Relaxed structures: Fm-3m TaC(100) on Fm-3m LaMg3(110)

12 cells of TaC(100) on 3 of LaMg3(110), with [010] along [1-1-2]; the film is strained by +2.7% and −3.2% in the plane and +0.3% along its normal. The learned potential PET-MAD placed the film on the substrate, for up to three pairs of terminations. DFT then relaxed up to 6 Å on each side of the interface, with the rest of the substrate held and the rest of the film rigid, and the same atoms of each slab alone.

The interface (72 C, 15 La, 45 Mg and 72 Ta atoms), relaxed in r2SCAN+rVV10:
204
Lattice="5.2818 7.4696 0 -10.5636 7.4696 0 0 0 38.4" pbc="T T F"
Mg -2.649 1.953 7.008
Mg -2.648 5.513 7.005
Mg 2.633 5.513 7.005
Mg -7.931 9.422 7.008
Mg -2.65 9.422 7.008
Mg -2.648 12.982 7.005
La -5.291 7.466 7.161
La -0.009 7.466 7.161
La 5.273 7.466 7.161
Mg -0.005 3.732 7.342
Mg -5.287 11.202 7.342
Mg -0.006 11.202 7.342
La -2.643 3.737 9.691
La 2.639 3.737 9.691
Mg -7.925 7.466 9.705
Mg -2.643 7.466 9.705
Mg 2.639 7.466 9.705
La -2.643 11.207 9.691
Mg -0.001 1.846 9.778
Mg -5.283 5.623 9.778
Mg -0.001 5.622 9.778
Mg -5.283 9.316 9.778
Mg -0.001 9.316 9.778
Mg -5.283 13.092 9.778
La 0 0 12.352
Mg -2.641 1.867 12.352
Mg -5.282 3.735 12.352
Mg 0 3.735 12.352
Mg -7.923 5.602 12.352
Mg -2.641 5.602 12.352
Mg 2.641 5.602 12.352
La -5.282 7.47 12.352
La 0 7.47 12.352
Mg -7.923 9.337 12.352
Mg -2.641 9.337 12.352
Mg -5.282 11.204 12.352
Mg -2.601 7.438 14.826
Mg 0.008 1.979 14.879
Mg -5.545 5.539 14.898
La -2.565 3.856 14.999
Mg 0.187 5.53 14.958
Mg -7.985 7.47 14.963
Mg 2.673 7.547 15.006
La -7.747 11.074 15.082
Mg -5.287 13.186 15.05
Mg 0.046 9.33 15.158
La -2.815 11.074 15.18
Mg -5.29 8.814 15.363
La -10.304 7.792 17.639
La -3.888 5.735 17.71
La -0.745 7.024 17.679
Mg -0.382 3.684 17.838
Mg -3.178 2.372 17.931
Mg -7.292 5.668 17.869
Mg -0.899 10.349 17.922
Mg -4.899 11.911 17.932
Mg -7.014 8.686 17.957
Mg -3.784 9.057 18.01
Mg 2.449 6.961 18.097
Mg 2.644 4.11 18.194
C 0.206 0.388 20.243
C -3.31 2.875 20.23
C -0.241 3.508 20.241
C -6.845 5.38 20.22
C -1.11 9.743 20.212
C 2.834 4.126 20.342
C -3.765 5.987 20.251
C -0.678 6.63 20.259
C 2.405 7.231 20.335
C -7.269 8.504 20.258
C -4.19 9.121 20.272
C -4.643 12.206 20.26
Ta -1.544 1.646 20.429
Ta -1.993 4.731 20.431
Ta 1.052 5.357 20.448
Ta 4.155 5.977 20.444
Ta -8.592 6.612 20.429
Ta -5.527 7.256 20.415
Ta -2.427 7.9 20.444
Ta 0.684 8.507 20.442
Ta -2.883 10.993 20.438
Ta 1.527 2.268 20.452
Ta -5.106 4.095 20.456
Ta -5.951 10.35 20.463
C -1.557 1.636 22.549
C -1.998 4.755 22.545
C -8.6 6.618 22.547
C -5.516 7.244 22.538
C -2.879 10.975 22.549
Ta 0.196 0.377 22.563
C 1.524 2.263 22.55
Ta -3.31 2.904 22.585
Ta -0.247 3.485 22.581
C -5.079 4.129 22.552
Ta 2.852 4.141 22.595
Ta -6.811 5.404 22.58
C 1.078 5.377 22.564
Ta -3.748 6.015 22.55
C 4.164 5.994 22.56
Ta -0.687 6.622 22.563
Ta 2.415 7.251 22.575
C -2.434 7.867 22.559
Ta -7.306 8.454 22.577
C 0.642 8.481 22.556
Ta -4.212 9.081 22.584
Ta -1.128 9.713 22.576
C -5.956 10.355 22.558
Ta -4.611 12.261 22.579
C 0.202 0.389 24.802
Ta -1.54 1.662 24.772
Ta 1.545 2.288 24.765
C -3.316 2.884 24.803
C -0.238 3.508 24.804
Ta -5.091 4.115 24.761
C 2.844 4.129 24.814
Ta -2.014 4.735 24.764
Ta 1.065 5.349 24.774
C -6.841 5.375 24.802
C -3.757 6 24.799
Ta 4.144 5.97 24.777
Ta -8.598 6.618 24.768
C -0.675 6.623 24.803
Ta -5.519 7.24 24.765
C 2.406 7.243 24.81
Ta -2.43 7.875 24.764
C -7.277 8.486 24.804
Ta 0.66 8.507 24.768
C -4.197 9.109 24.805
C -1.118 9.73 24.802
Ta -5.958 10.352 24.773
Ta -2.876 10.979 24.762
C -4.636 12.225 24.806
Ta 0.203 0.395 27.016
C -1.557 1.64 27.016
C 1.524 2.263 27.016
Ta -3.318 2.885 27.016
Ta -0.237 3.507 27.016
C -5.078 4.13 27.016
Ta 2.844 4.13 27.016
C -1.997 4.752 27.016
Ta -6.839 5.375 27.016
C 1.084 5.375 27.016
Ta -3.758 5.997 27.016
C 4.165 5.997 27.016
C -8.6 6.62 27.016
Ta -0.677 6.62 27.016
C -5.519 7.242 27.016
Ta 2.404 7.242 27.016
C -2.438 7.865 27.016
Ta -7.279 8.487 27.016
C 0.643 8.487 27.016
Ta -4.198 9.11 27.016
Ta -1.117 9.732 27.016
C -5.959 10.355 27.016
C -2.878 10.977 27.016
Ta -4.638 12.222 27.016
Ta -1.556 1.642 29.188
Ta 1.525 2.265 29.188
Ta -5.077 4.132 29.188
Ta -1.996 4.754 29.188
Ta 1.085 5.377 29.188
Ta 4.166 5.999 29.188
Ta -8.598 6.622 29.188
Ta -5.517 7.244 29.188
Ta -2.436 7.867 29.188
Ta 0.645 8.489 29.188
Ta -5.957 10.357 29.188
Ta -2.876 10.979 29.188
C 0.206 0.399 29.266
C -3.315 2.889 29.266
C -0.234 3.512 29.266
C 2.847 4.134 29.266
C -6.836 5.379 29.266
C -3.755 6.002 29.266
C -0.674 6.624 29.266
C 2.407 7.246 29.266
C -7.277 8.491 29.266
C -4.196 9.114 29.266
C -1.114 9.736 29.266
C -4.636 12.226 29.266
Ta 0.211 0.402 31.325
Ta -3.311 2.892 31.325
Ta -0.23 3.514 31.325
Ta 2.851 4.137 31.325
Ta -6.832 5.382 31.325
Ta -3.751 6.004 31.325
Ta -0.67 6.627 31.325
Ta 2.411 7.249 31.325
Ta -7.272 8.494 31.325
Ta -4.191 9.117 31.325
Ta -1.11 9.739 31.325
Ta -4.631 12.229 31.325
C -1.55 1.645 31.555
C 1.531 2.268 31.555
C -5.072 4.135 31.555
C -1.99 4.758 31.555
C 1.091 5.38 31.555
C 4.172 6.002 31.555
C -8.593 6.625 31.555
C -5.512 7.247 31.555
C -2.431 7.87 31.555
C 0.65 8.492 31.555
C -5.952 10.36 31.555
C -2.871 10.982 31.555

The strained slab of Fm-3m TaC(100) alone (72 C and 72 Ta atoms), relaxed in r2SCAN+rVV10:
144
Lattice="5.2818 7.4696 0 -10.5636 7.4696 0 0 0 25.6" pbc="T T F"
C 0.227 0.393 7.155
C -3.294 2.883 7.155
C -0.213 3.505 7.155
C 2.868 4.128 7.155
C -6.815 5.373 7.155
C -3.734 5.995 7.155
C -0.653 6.618 7.155
C 2.428 7.24 7.155
C -7.255 8.485 7.155
C -4.174 9.108 7.155
C -1.093 9.73 7.155
C -4.614 12.22 7.155
Ta -1.533 1.638 7.358
Ta 1.548 2.261 7.358
Ta -5.055 4.128 7.358
Ta -1.974 4.75 7.358
Ta 1.107 5.373 7.358
Ta 4.189 5.995 7.358
Ta -8.576 6.618 7.358
Ta -5.495 7.24 7.358
Ta -2.414 7.863 7.358
Ta 0.667 8.485 7.358
Ta -5.935 10.352 7.358
Ta -2.854 10.975 7.358
C -1.534 1.637 9.426
C 1.547 2.26 9.426
C -5.055 4.127 9.426
C -1.974 4.75 9.426
C 1.107 5.372 9.426
C 4.188 5.994 9.426
C -8.576 6.617 9.426
C -5.495 7.239 9.426
C -2.414 7.862 9.426
C 0.667 8.484 9.426
C -5.935 10.352 9.426
C -2.854 10.974 9.426
Ta 0.227 0.392 9.5
Ta -3.294 2.882 9.5
Ta -0.214 3.505 9.5
Ta 2.868 4.127 9.5
Ta -6.816 5.372 9.5
Ta -3.735 5.995 9.5
Ta -0.654 6.617 9.5
Ta 2.427 7.239 9.5
Ta -7.256 8.484 9.5
Ta -4.175 9.107 9.5
Ta -1.094 9.729 9.5
Ta -4.615 12.219 9.5
Ta -1.53 1.644 11.649
Ta 1.551 2.266 11.649
Ta -5.051 4.134 11.649
Ta -1.97 4.756 11.649
Ta 1.111 5.379 11.649
Ta 4.192 6.001 11.649
Ta -8.573 6.624 11.649
Ta -5.492 7.246 11.649
Ta -2.411 7.869 11.649
Ta 0.67 8.491 11.649
Ta -5.932 10.358 11.649
Ta -2.851 10.981 11.649
C 0.23 0.399 11.709
C -3.291 2.889 11.709
C -0.21 3.512 11.709
C 2.871 4.134 11.709
C -6.812 5.379 11.709
C -3.731 6.001 11.709
C -0.65 6.624 11.709
C 2.431 7.246 11.709
C -7.252 8.491 11.709
C -4.171 9.114 11.709
C -1.09 9.736 11.709
C -4.611 12.226 11.709
Ta 0.228 0.394 13.913
C -1.533 1.639 13.913
C 1.548 2.261 13.913
Ta -3.293 2.884 13.913
Ta -0.212 3.506 13.913
C -5.054 4.129 13.913
Ta 2.869 4.129 13.913
C -1.973 4.751 13.913
Ta -6.815 5.373 13.913
C 1.108 5.374 13.913
Ta -3.734 5.996 13.913
C 4.189 5.996 13.913
C -8.575 6.619 13.913
Ta -0.653 6.619 13.913
C -5.494 7.241 13.913
Ta 2.428 7.241 13.913
C -2.413 7.863 13.913
Ta -7.255 8.486 13.913
C 0.668 8.486 13.913
Ta -4.174 9.108 13.913
Ta -1.093 9.731 13.913
C -5.934 10.353 13.913
C -2.853 10.976 13.913
Ta -4.614 12.221 13.913
Ta -1.531 1.641 16.085
Ta 1.55 2.263 16.085
Ta -5.052 4.131 16.085
Ta -1.971 4.753 16.085
Ta 1.11 5.376 16.085
Ta 4.191 5.998 16.085
Ta -8.573 6.62 16.085
Ta -5.492 7.243 16.085
Ta -2.411 7.865 16.085
Ta 0.67 8.488 16.085
Ta -5.933 10.355 16.085
Ta -2.852 10.978 16.085
C 0.23 0.398 16.163
C -3.291 2.888 16.163
C -0.21 3.51 16.163
C 2.871 4.133 16.163
C -6.812 5.378 16.163
C -3.731 6 16.163
C -0.65 6.623 16.163
C 2.431 7.245 16.163
C -7.252 8.49 16.163
C -4.171 9.113 16.163
C -1.09 9.735 16.163
C -4.611 12.225 16.163
Ta 0.235 0.401 18.222
Ta -3.286 2.891 18.222
Ta -0.205 3.513 18.222
Ta 2.876 4.136 18.222
Ta -6.807 5.38 18.222
Ta -3.726 6.003 18.222
Ta -0.645 6.625 18.222
Ta 2.436 7.248 18.222
Ta -7.247 8.493 18.222
Ta -4.167 9.115 18.222
Ta -1.085 9.738 18.222
Ta -4.607 12.228 18.222
C -1.526 1.644 18.451
C 1.555 2.266 18.451
C -5.047 4.134 18.451
C -1.966 4.756 18.451
C 1.115 5.379 18.451
C 4.196 6.001 18.451
C -8.568 6.624 18.451
C -5.487 7.246 18.451
C -2.406 7.869 18.451
C 0.675 8.491 18.451
C -5.927 10.358 18.451
C -2.846 10.981 18.451
